Relaxed structures from a DFT study of these cases:
- an O vacancy with added H near the interface of amorphous HfO2 on amorphous Al2O3
- an O vacancy near the interface of amorphous HfO2 on amorphous Al2O3

They can include metastable forms and reference structures, such as a clean host or a free molecule. Learned potentials proposed many of the starting structures, and made any amorphous part.

A periodic cell (Al52HHf40O157, charge -1), relaxed in r2SCAN:
250
Lattice="11 0 0 0 11 0 0 0 23.3476" pbc="T T T"
Al 7.778 5.697 -0.001
Al 3.327 7.138 0.003
O 0.762 4.512 0.147
Hf 0.04 6.562 0.203
Hf 4.692 2.229 0.443
O 9.704 3.056 0.541
O 3.759 5.43 0.512
O 7.217 7.28 0.533
Hf 1.385 9.422 0.483
O 2.53 0.185 0.699
Hf 8.203 1.833 0.855
Hf 8.076 8.949 1.108
Hf 4.361 9.95 1.096
O 1.73 7.438 1.175
O 10.115 8.248 1.174
O 4.453 7.784 1.316
O 8.626 10.99 1.516
O 7.445 4.984 1.605
O 0.998 1.924 1.729
O 6.331 9.806 1.815
O 5.057 3.752 1.929
Hf 5.263 5.813 1.918
O 10.149 5.628 2.026
O 4.501 1.214 2.1
Hf 0.073 3.754 2.139
O 1.056 9.708 2.539
O 7.149 1.805 2.71
Hf 2.437 0.709 2.847
Hf 2.818 8.158 2.933
O 1.669 4.411 2.99
O 3.682 10.063 3.067
Hf 10.688 8.238 3.164
O 8.443 9.017 3.191
Hf 8.432 5.268 3.318
O 3.861 6.358 3.318
Hf 7.329 10.861 3.343
O 9.534 3.473 3.534
O 6.589 6.474 3.517
Hf 5.274 2.679 3.657
O 1.175 7.066 3.72
O 3.457 1.906 4.17
O 9.405 6.951 4.218
O 7.06 3.984 4.351
O 8.921 0.505 4.511
O 1.234 0.861 4.461
O 4.479 4.323 4.532
Hf 2.52 5.298 4.489
Hf 7.455 7.944 4.746
O 6.347 9.751 4.764
Hf 8.358 2.475 4.989
O 10.772 9.102 5.015
O 3.123 8.371 5.062
O 6.389 1.582 5.183
Hf 10.734 0.069 5.461
O 1.855 3.592 5.522
Hf 5.719 5.575 5.583
O 7.745 6.056 5.752
O 5.711 7.577 5.871
Hf 4.549 9.284 5.936
O 4.071 0.26 6.121
Hf 2.555 1.679 6.055
O 10.265 2.043 6.143
O 10.086 5.126 6.135
O 1.371 6.109 6.098
Hf 10.542 7.216 6.112
O 8.548 8.608 6.261
O 3.872 5.647 6.703
O 1.366 0.043 6.85
O 4.238 2.798 6.852
O 8.147 3.186 6.861
Hf 0.679 4.201 6.998
Hf 5.59 1.256 7.15
Hf 8.415 5.119 7.448
O 0.904 8.224 7.377
O 9.855 10.637 7.425
O 7.673 0.844 7.516
O 6.317 5.001 7.48
Hf 7.856 9.851 7.582
Hf 2.584 6.989 7.666
O 5.823 10.146 7.693
O 1.597 2.479 7.83
O 9.58 6.934 7.88
O 3.691 8.723 7.858
Hf 9.397 1.789 8.01
Hf 4.689 4.172 8.307
O 10.098 3.806 8.391
O 1.496 5.383 8.446
Hf 0.623 9.967 8.361
O 3.888 0.878 8.761
O 5.898 2.535 8.778
O 4.081 5.964 9.303
O 10.982 0.859 9.37
O 8.346 9.24 9.374
Hf 4.28 9.978 9.412
O 8.372 5.472 9.541
Hf 2.148 1.705 9.629
O 3.239 3.527 9.667
O 2.1 10.376 9.747
O 8.834 2.207 9.943
Hf 9.417 7.363 9.866
O 10.967 8.686 9.935
O 2.217 7.337 9.992
O 5.781 8.493 10.033
Hf 2.219 5.238 10.305
O 5.854 0.025 10.43
Hf 9.629 4.054 10.359
O 0.844 3.736 10.517
Hf 5.412 2.033 10.69
O 5.534 4.05 10.839
Hf 4.519 7.174 10.872
O 10.512 6.003 10.978
Hf 7.213 9.65 11.064
O 3.633 8.999 11.245
Hf 10.152 0.885 11.271
O 3.594 1.521 11.268
Hf 1.508 8.915 11.349
O 8.402 7.901 11.542
O 1.18 1.454 11.647
O 8.239 0.288 11.753
H 8.092 4.362 11.802
O 10.075 2.829 12.048
Al 6.496 4.752 12.041
O 3.226 5.966 12.028
O 6.159 6.502 12.014
O 10.929 10.133 12.082
Al 0.825 3.191 12.22
O 6.408 2.109 12.574
Al 2.675 1.21 12.749
Al 10.758 6.236 12.721
O 1.088 7.45 12.829
Al 7.457 7.341 12.967
O 6.795 9.103 13.003
O 0.688 4.784 13.077
Al 8.064 1.384 13.245
O 2.082 10.445 13.202
O 2.197 2.902 13.37
O 9.054 6.123 13.437
O 9.807 0.808 13.623
Al 2.735 6.617 13.629
O 4.187 0.658 13.663
O 6.661 4.623 13.819
Al 0.288 10.682 13.836
O 3.524 8.2 14.005
Al 5.58 1.598 14.089
O 8.603 2.845 14.242
Al 8.391 4.579 14.187
Al 3.538 10.018 14.248
O 6.985 0.538 14.457
O 4.409 5.898 14.477
Al 6.811 9.789 14.642
Al 1.516 4.075 14.671
O 6.798 7.277 14.742
O 0.829 1.189 14.894
Al 10.191 2.119 14.896
Al 4.905 7.564 15.026
Al 5.431 4.653 15.105
O 1.964 5.818 15.069
O 10.77 9.652 15.188
O 5.236 2.863 15.306
O 10.784 3.837 15.302
O 5.177 9.502 15.278
O 8.182 9.23 15.619
O 3.01 10.746 15.774
O 8.413 5.214 15.867
Al 2.171 1.303 16.042
O 2.362 3.168 15.989
Al 8.176 7.389 15.952
O 9.958 7.101 16.161
O 9.588 1.226 16.297
Al 9.314 10.427 16.367
Al 10.23 5.181 16.459
Al 0.059 8.47 16.477
O 4.349 7.393 16.695
Al 2.242 6.231 16.809
O 5.878 4.893 16.867
Al 4.357 10.287 16.976
O 5.263 0.749 17.15
Al 5.495 2.411 17.081
O 1.623 7.91 17.114
O 0.702 5.494 17.347
O 7.237 2.827 17.351
Al 7.641 4.617 17.379
O 7.369 7.207 17.527
Al 8.501 1.642 17.597
O 10.366 9.706 17.625
O 8.027 10.96 17.645
O 2.493 1.514 17.74
Al 2.552 3.35 17.781
O 9.577 4.315 17.922
O 3.196 5.166 17.862
Al 5.623 7.653 17.856
O 5.584 9.38 18.059
O 2.991 10.043 18.187
O 4.415 3.155 18.356
Al 4.902 4.969 18.436
Al 2.15 8.626 18.663
Al 6.962 10.201 18.789
O 1.175 3.517 18.938
Al 0.166 5.029 19.041
O 7.645 5.106 19.093
O 9.15 2.027 19.154
O 5.346 6.558 19.168
Al 2.724 0.48 19.251
Al 8.057 6.949 19.29
Al 10.734 10.353 19.256
O 9.792 6.782 19.415
O 0.9 0.608 19.559
Al 8.846 3.812 19.617
O 7.787 8.838 19.556
O 0.705 8.941 19.642
O 1.182 6.232 19.907
O 3.12 7.888 19.894
O 6.771 0.417 20.131
Al 1.038 2.288 20.216
O 5.381 4.402 20.234
O 2.791 1.982 20.26
Al 4.016 3.191 20.401
Al 0.033 7.497 20.409
O 9.537 10.773 20.448
O 10.3 4.223 20.543
O 3.822 10.629 20.512
Al 8.339 1.248 20.594
Al 2.737 6.292 20.766
O 7.888 3.018 20.902
Al 5.765 6.053 20.976
O 7.309 6.953 20.99
O 3.011 4.505 21.111
Al 4.029 8.861 21.115
Al 5.315 0.262 21.288
Al 7.332 8.688 21.273
O 5.11 2.211 21.411
O 5.726 9.348 21.447
Al 6.42 3.443 21.672
O 4.364 6.928 21.691
O 0.505 2.407 21.918
O 10.96 7.977 22.094
Al 9.688 10.625 22.213
O 8.6 1.015 22.361
Al 10.393 3.853 22.367
O 6.422 5.059 22.388
O 1.959 6.338 22.383
O 8.45 9.354 22.47
O 9.428 5.459 22.727
O 3.127 8.916 22.687
Al 2.511 4.546 22.894
O 0.242 10.97 22.961
O 5.099 0.329 23.051
O 2.833 2.777 23.23
Al 1.348 1.5 23.343
O 6.635 2.666 23.321

A periodic cell (Al52HHf40O157, charge +2, net moment 1 μB), relaxed in r2SCAN:
250
Lattice="11 0 0 0 11 0 0 0 23.3476" pbc="T T T"
Al 3.316 7.168 0.035
O 0.764 4.518 0.152
Hf 0.07 6.559 0.235
Hf 1.201 9.496 0.349
Hf 4.707 2.31 0.453
O 9.683 3.096 0.523
O 3.773 5.46 0.544
O 2.436 0.167 0.558
O 7.116 7.253 0.657
Hf 8.186 1.851 0.82
Hf 4.526 10.001 0.978
O 10.079 8.244 1.145
Hf 8.085 8.938 1.082
O 1.749 7.602 1.198
O 4.426 7.838 1.342
O 8.594 10.982 1.479
O 7.511 4.984 1.605
O 0.982 1.934 1.676
Hf 5.4 5.831 1.828
O 6.326 9.816 1.8
O 4.441 1.157 2.023
O 5.096 3.767 1.96
O 10.231 5.682 2.041
Hf 0.075 3.766 2.128
O 0.924 9.83 2.379
Hf 2.351 0.712 2.741
O 7.11 1.782 2.674
O 3.485 9.945 2.7
O 1.694 4.398 2.967
Hf 2.944 8.015 3.095
Hf 10.728 8.244 3.123
O 8.459 9.02 3.163
Hf 8.462 5.279 3.349
Hf 7.385 10.873 3.343
O 3.976 6.31 3.359
O 9.551 3.49 3.527
O 6.62 6.48 3.501
Hf 5.282 2.626 3.666
O 1.259 7.104 3.715
O 3.458 1.828 4.113
O 9.462 6.973 4.202
O 7.077 3.989 4.34
O 1.24 0.841 4.418
O 8.946 0.52 4.49
Hf 2.58 5.169 4.511
O 4.488 4.241 4.565
Hf 7.5 7.963 4.739
O 6.375 9.757 4.75
Hf 8.379 2.486 5.004
O 3.229 8.454 5.035
O 10.819 9.103 4.962
O 6.431 1.592 5.204
Hf 10.754 0.067 5.44
O 1.869 3.533 5.503
Hf 5.758 5.578 5.489
O 7.798 6.04 5.686
O 5.77 7.577 5.871
Hf 2.596 1.616 6.031
Hf 4.657 9.299 6.046
O 4.164 0.261 6.084
O 10.277 2.037 6.129
O 10.113 5.128 6.133
O 1.407 6.09 6.065
Hf 10.549 7.214 6.11
O 8.598 8.619 6.251
O 3.876 5.667 6.621
O 1.397 0.019 6.811
O 4.27 2.787 6.798
O 8.168 3.179 6.873
Hf 0.718 4.197 6.99
Hf 5.62 1.294 7.225
O 6.321 5.005 7.39
Hf 8.415 5.11 7.419
O 0.927 8.209 7.367
O 9.885 10.646 7.408
O 7.691 0.862 7.598
Hf 2.611 6.989 7.636
Hf 7.9 9.866 7.592
O 5.862 10.163 7.698
O 1.631 2.478 7.802
O 9.566 6.917 7.879
O 3.714 8.721 7.9
Hf 9.448 1.776 8.017
Hf 4.651 4.205 8.178
O 10.158 3.8 8.358
Hf 0.649 9.978 8.351
O 1.553 5.395 8.452
O 3.872 0.895 8.63
O 5.873 2.685 8.894
O 4.121 5.961 9.275
O 0.011 0.865 9.363
O 8.383 9.268 9.378
Hf 4.308 10.098 9.449
O 8.381 5.426 9.538
Hf 2.172 1.729 9.618
O 3.314 3.53 9.625
O 2.109 10.414 9.731
O 8.899 2.222 9.946
Hf 9.434 7.386 9.855
O 0.009 8.682 9.92
O 5.783 8.555 9.997
O 2.301 7.323 10.123
Hf 9.729 4.064 10.303
Hf 2.322 5.21 10.301
O 5.873 0.095 10.426
O 0.941 3.725 10.496
Hf 4.46 7.331 10.786
Hf 5.448 2.189 10.852
O 10.52 5.998 10.94
Hf 7.224 9.705 11.065
O 3.625 1.449 11.211
H 7.733 4.449 11.174
Hf 10.17 0.946 11.288
O 3.633 9.127 11.259
Hf 1.508 9.003 11.357
O 5.162 3.999 11.53
O 8.326 7.833 11.469
O 1.205 1.482 11.667
O 8.299 0.285 11.765
O 10.115 2.939 12.04
O 3.36 5.934 12.129
O 5.904 6.675 12.142
O 10.948 10.169 12.074
Al 0.882 3.226 12.228
Al 2.72 1.215 12.738
O 6.479 1.968 12.652
Al 10.693 6.203 12.686
Al 5.174 5.19 12.767
O 0.999 7.477 12.8
Al 7.403 7.309 12.912
O 0.792 4.861 13.05
O 6.871 9.124 12.989
O 2.103 10.433 13.217
Al 8.086 1.332 13.308
O 8.971 6.011 13.327
O 2.264 2.936 13.361
O 9.863 0.858 13.606
Al 2.483 6.695 13.555
O 4.215 0.651 13.659
Al 0.315 10.708 13.848
O 6.549 4.548 13.885
O 3.479 8.129 13.993
Al 5.631 1.527 14.155
Al 8.269 4.549 14.18
O 8.614 2.84 14.258
Al 3.575 9.999 14.255
O 4.51 5.687 14.425
O 7.033 0.472 14.561
Al 1.583 4.102 14.683
O 6.787 7.27 14.715
Al 6.826 9.712 14.656
O 0.879 1.212 14.889
Al 10.23 2.154 14.901
Al 4.884 7.488 14.965
O 2.033 5.848 15.072
O 5.158 9.434 15.225
O 10.778 9.666 15.178
O 10.849 3.86 15.288
Al 5.478 4.484 15.304
O 5.274 2.696 15.49
O 8.188 9.188 15.66
O 3.099 10.805 15.787
O 8.412 5.208 15.857
Al 8.18 7.355 15.941
Al 2.207 1.341 16.042
O 2.425 3.197 15.995
O 9.977 7.089 16.113
O 9.64 1.239 16.298
Al 10.273 5.207 16.437
Al 9.3 10.433 16.373
Al 0.062 8.474 16.467
O 4.291 7.218 16.616
Al 2.345 6.278 16.82
O 5.889 4.89 16.974
Al 4.303 10.29 17.049
O 1.633 7.938 17.131
Al 5.559 2.303 17.272
O 0.754 5.53 17.338
O 7.277 2.855 17.427
Al 7.674 4.687 17.43
O 5.388 0.618 17.521
O 7.347 7.135 17.502
O 8.038 0.006 17.637
Al 8.568 1.676 17.601
O 10.357 9.695 17.616
O 2.55 1.537 17.744
Al 2.572 3.373 17.793
Al 5.582 7.551 17.79
O 9.602 4.412 17.947
O 3.214 5.147 17.919
O 5.483 9.26 17.957
O 2.932 10.07 18.22
O 4.442 3.132 18.45
Al 4.912 4.945 18.524
Al 6.755 10.33 18.628
Al 2.093 8.654 18.698
O 1.175 3.528 18.923
Al 0.201 5.042 19.019
O 9.186 2.075 19.172
O 7.649 5.152 19.152
O 5.307 6.57 19.19
Al 10.683 10.38 19.232
Al 2.68 0.51 19.274
Al 7.989 7.033 19.304
O 0.848 0.647 19.527
O 9.707 6.964 19.51
O 7.563 8.916 19.471
Al 8.848 3.86 19.64
O 0.677 9.006 19.687
O 3.064 7.928 19.946
O 1.119 6.277 19.956
O 6.699 0.455 20.108
Al 0.98 2.311 20.198
O 2.737 2 20.304
O 5.356 4.441 20.308
Al 3.969 3.209 20.438
O 9.452 10.779 20.402
Al 8.276 1.279 20.546
Al 0 7.577 20.466
O 3.787 10.659 20.544
O 10.313 4.256 20.553
Al 2.692 6.325 20.79
O 7.859 3.05 20.89
Al 5.735 6.116 21.01
O 7.255 7.041 21.023
O 2.975 4.545 21.132
Al 7.236 8.79 21.194
Al 3.979 8.903 21.154
Al 5.289 0.326 21.279
O 5.074 2.26 21.455
O 5.65 9.406 21.585
Al 6.401 3.505 21.667
O 4.325 6.983 21.731
O 0.477 2.416 21.915
Al 9.56 10.636 22.149
O 0.09 8.106 22.177
O 8.5 1.025 22.327
Al 10.395 3.879 22.357
O 6.412 5.12 22.432
O 1.948 6.361 22.44
O 8.394 9.322 22.438
O 9.459 5.552 22.728
O 3.111 8.975 22.793
Al 2.519 4.574 22.916
O 0.1 10.966 22.902
O 5.184 0.417 23.058
O 2.833 2.808 23.241
Al 1.354 1.552 23.283
O 6.642 2.742 23.323
Al 7.801 5.743 23.345

A periodic cell (Al52HHf40O157, charge +2, net moment 1 μB), relaxed in r2SCAN:
250
Lattice="11 0 0 0 11 0 0 0 23.3476" pbc="T T T"
Al 3.308 7.165 0.011
O 0.767 4.517 0.153
Hf 0.062 6.555 0.231
Hf 1.198 9.491 0.346
Hf 4.709 2.314 0.44
O 9.686 3.086 0.521
O 3.767 5.461 0.524
O 2.434 0.16 0.557
O 7.119 7.252 0.656
Hf 8.189 1.843 0.812
Hf 4.527 9.994 0.964
Hf 8.085 8.94 1.088
O 1.757 7.589 1.165
O 10.08 8.241 1.151
O 4.425 7.839 1.316
O 8.601 10.976 1.485
O 7.501 4.973 1.589
O 0.993 1.93 1.678
Hf 5.377 5.84 1.826
O 6.324 9.822 1.807
O 5.088 3.778 1.943
O 4.427 1.181 2.021
O 10.215 5.669 2.032
Hf 0.085 3.765 2.135
O 0.941 9.796 2.386
O 7.098 1.778 2.64
Hf 2.361 0.716 2.749
O 3.496 9.95 2.683
O 1.68 4.39 3.003
Hf 2.914 8.017 3.053
Hf 10.703 8.243 3.142
O 8.448 9.009 3.172
Hf 8.444 5.256 3.323
O 3.943 6.309 3.328
Hf 7.381 10.883 3.351
O 9.552 3.48 3.53
O 6.611 6.46 3.506
Hf 5.274 2.641 3.638
O 1.238 7.1 3.688
O 3.459 1.839 4.126
O 9.433 6.942 4.212
O 7.079 3.973 4.339
O 1.239 0.849 4.424
O 8.963 0.537 4.477
Hf 2.567 5.202 4.547
O 4.478 4.239 4.57
Hf 7.471 7.933 4.729
O 6.398 9.754 4.777
Hf 8.38 2.492 5.008
O 3.187 8.479 4.98
O 10.789 9.106 4.97
O 6.434 1.558 5.129
Hf 10.755 0.068 5.44
O 1.87 3.543 5.536
Hf 5.693 5.562 5.56
O 7.742 6.035 5.755
O 5.748 7.578 5.851
O 4.133 0.234 6.043
O 1.304 6.075 6.049
Hf 4.616 9.267 6.01
Hf 2.603 1.645 6.052
Hf 10.463 7.181 6.133
O 10.275 2.061 6.166
O 10.028 5.095 6.153
O 8.602 8.545 6.264
O 3.804 5.807 6.495
O 1.403 0.024 6.814
O 4.288 2.776 6.889
O 8.108 3.162 6.888
Hf 0.643 4.16 6.985
Hf 5.629 1.216 7.102
O 7.717 0.801 7.446
Hf 8.348 5.091 7.449
O 0.847 8.194 7.362
O 9.887 10.611 7.404
O 6.252 5.005 7.465
Hf 2.548 6.959 7.62
Hf 7.891 9.82 7.562
O 5.85 10.117 7.685
O 1.577 2.459 7.822
O 3.661 8.714 7.84
Hf 9.405 1.764 8.025
O 9.515 6.833 7.958
Hf 0.66 9.97 8.326
O 10.055 3.823 8.411
O 1.469 5.375 8.415
Hf 4.799 4.029 8.459
O 3.804 0.799 8.633
O 5.931 2.336 8.804
O 4.089 5.932 9.263
O 10.986 0.831 9.362
O 8.369 9.252 9.369
Hf 4.277 9.975 9.397
Hf 2.193 1.687 9.59
O 3.196 3.53 9.655
O 8.144 5.4 9.665
O 2.105 10.357 9.765
Hf 9.48 7.446 9.877
O 10.992 8.714 9.936
O 8.844 2.183 9.96
O 2.241 7.346 9.98
O 5.78 8.485 9.999
Hf 2.226 5.248 10.265
O 5.859 0.007 10.401
Hf 9.701 4.002 10.396
O 0.836 3.78 10.53
O 5.687 4.048 10.501
Hf 5.586 1.98 10.811
Hf 4.491 7.18 10.834
Al 6.965 5.065 10.998
O 10.448 5.99 10.964
Hf 7.214 9.632 11.059
O 3.711 1.55 11.225
O 3.651 9.01 11.248
Hf 10.186 0.866 11.285
Hf 1.54 8.968 11.342
O 8.428 7.894 11.536
O 1.261 1.466 11.607
O 8.264 0.259 11.766
H 8.135 4.224 11.794
O 6.244 6.445 11.836
O 10.142 2.81 12.049
O 3.216 5.991 12.016
O 10.975 10.147 12.093
Al 0.891 3.196 12.223
O 6.473 2.061 12.643
Al 2.755 1.214 12.709
Al 10.692 6.208 12.713
O 1.003 7.463 12.812
Al 7.443 7.276 12.934
O 6.768 9.051 12.962
O 0.731 4.82 13.085
O 2.13 10.439 13.204
Al 8.112 1.346 13.294
O 2.259 2.908 13.358
O 8.984 6.077 13.398
Al 2.539 6.697 13.507
O 4.255 0.625 13.611
O 9.858 0.819 13.626
Al 0.338 10.695 13.861
O 6.563 4.545 13.951
O 3.521 8.137 13.975
Al 5.634 1.533 14.141
O 8.636 2.851 14.242
Al 8.276 4.57 14.201
Al 3.597 10.003 14.242
O 7.031 0.463 14.491
O 4.533 5.76 14.499
Al 6.831 9.7 14.622
Al 1.592 4.08 14.674
O 6.791 7.274 14.706
O 0.883 1.202 14.894
Al 10.242 2.142 14.905
O 2.171 5.814 15.039
Al 4.912 7.529 14.993
Al 5.441 4.445 15.247
O 5.178 9.443 15.241
O 10.806 9.653 15.185
O 10.866 3.84 15.314
O 5.249 2.662 15.48
O 8.206 9.188 15.615
O 3.128 10.823 15.767
O 8.448 5.212 15.881
Al 8.195 7.349 15.935
Al 2.218 1.343 16.038
O 2.447 3.191 15.986
O 9.992 7.089 16.13
O 9.641 1.229 16.294
Al 10.288 5.2 16.449
Al 9.312 10.422 16.362
Al 0.074 8.469 16.478
O 4.277 7.246 16.633
Al 2.394 6.285 16.816
O 5.875 4.853 16.945
O 1.648 7.933 17.123
Al 4.309 10.302 17.05
Al 5.563 2.306 17.262
O 0.799 5.519 17.298
O 7.289 2.842 17.404
Al 7.654 4.671 17.407
O 5.402 0.622 17.522
O 7.338 7.151 17.486
Al 8.568 1.657 17.597
O 10.361 9.693 17.616
O 8.037 10.988 17.619
O 2.558 1.535 17.739
Al 2.589 3.371 17.785
Al 5.582 7.564 17.803
O 3.234 5.144 17.918
O 9.652 4.414 17.967
O 5.473 9.268 17.97
O 2.925 10.076 18.204
O 4.447 3.122 18.448
Al 4.931 4.935 18.513
Al 6.755 10.332 18.628
Al 2.1 8.654 18.69
O 1.199 3.524 18.917
Al 0.226 5.028 18.997
O 7.658 5.145 19.121
O 9.187 2.069 19.162
O 5.321 6.561 19.184
Al 10.691 10.379 19.232
Al 2.682 0.51 19.27
Al 7.987 7.033 19.293
O 0.85 0.651 19.523
O 9.701 6.981 19.505
O 7.554 8.913 19.469
Al 8.87 3.863 19.629
O 0.687 9.005 19.684
O 1.124 6.282 19.923
O 3.079 7.924 19.926
O 6.706 0.457 20.103
Al 0.987 2.314 20.2
O 2.743 1.994 20.305
O 5.369 4.434 20.297
Al 3.977 3.204 20.427
O 9.455 10.773 20.397
Al 8.283 1.279 20.543
Al 0.001 7.574 20.457
O 3.798 10.655 20.527
O 10.336 4.246 20.55
Al 2.695 6.32 20.768
O 7.876 3.057 20.884
Al 5.735 6.109 21.005
O 7.256 7.032 21.014
O 2.982 4.542 21.113
Al 3.983 8.901 21.143
Al 7.237 8.78 21.194
Al 5.294 0.326 21.273
O 5.083 2.256 21.444
O 5.652 9.404 21.587
Al 6.412 3.502 21.658
O 4.325 6.981 21.717
O 0.483 2.408 21.917
Al 9.56 10.626 22.144
O 0.08 8.1 22.17
O 8.498 1.015 22.32
Al 10.397 3.872 22.359
O 6.409 5.117 22.423
O 1.939 6.353 22.411
O 8.392 9.316 22.439
O 9.455 5.544 22.72
O 3.105 8.975 22.772
Al 2.516 4.572 22.898
O 0.095 10.958 22.903
O 5.182 0.419 23.053
O 2.836 2.807 23.228
Al 1.36 1.549 23.285
O 6.647 2.74 23.311
Al 7.795 5.742 23.337
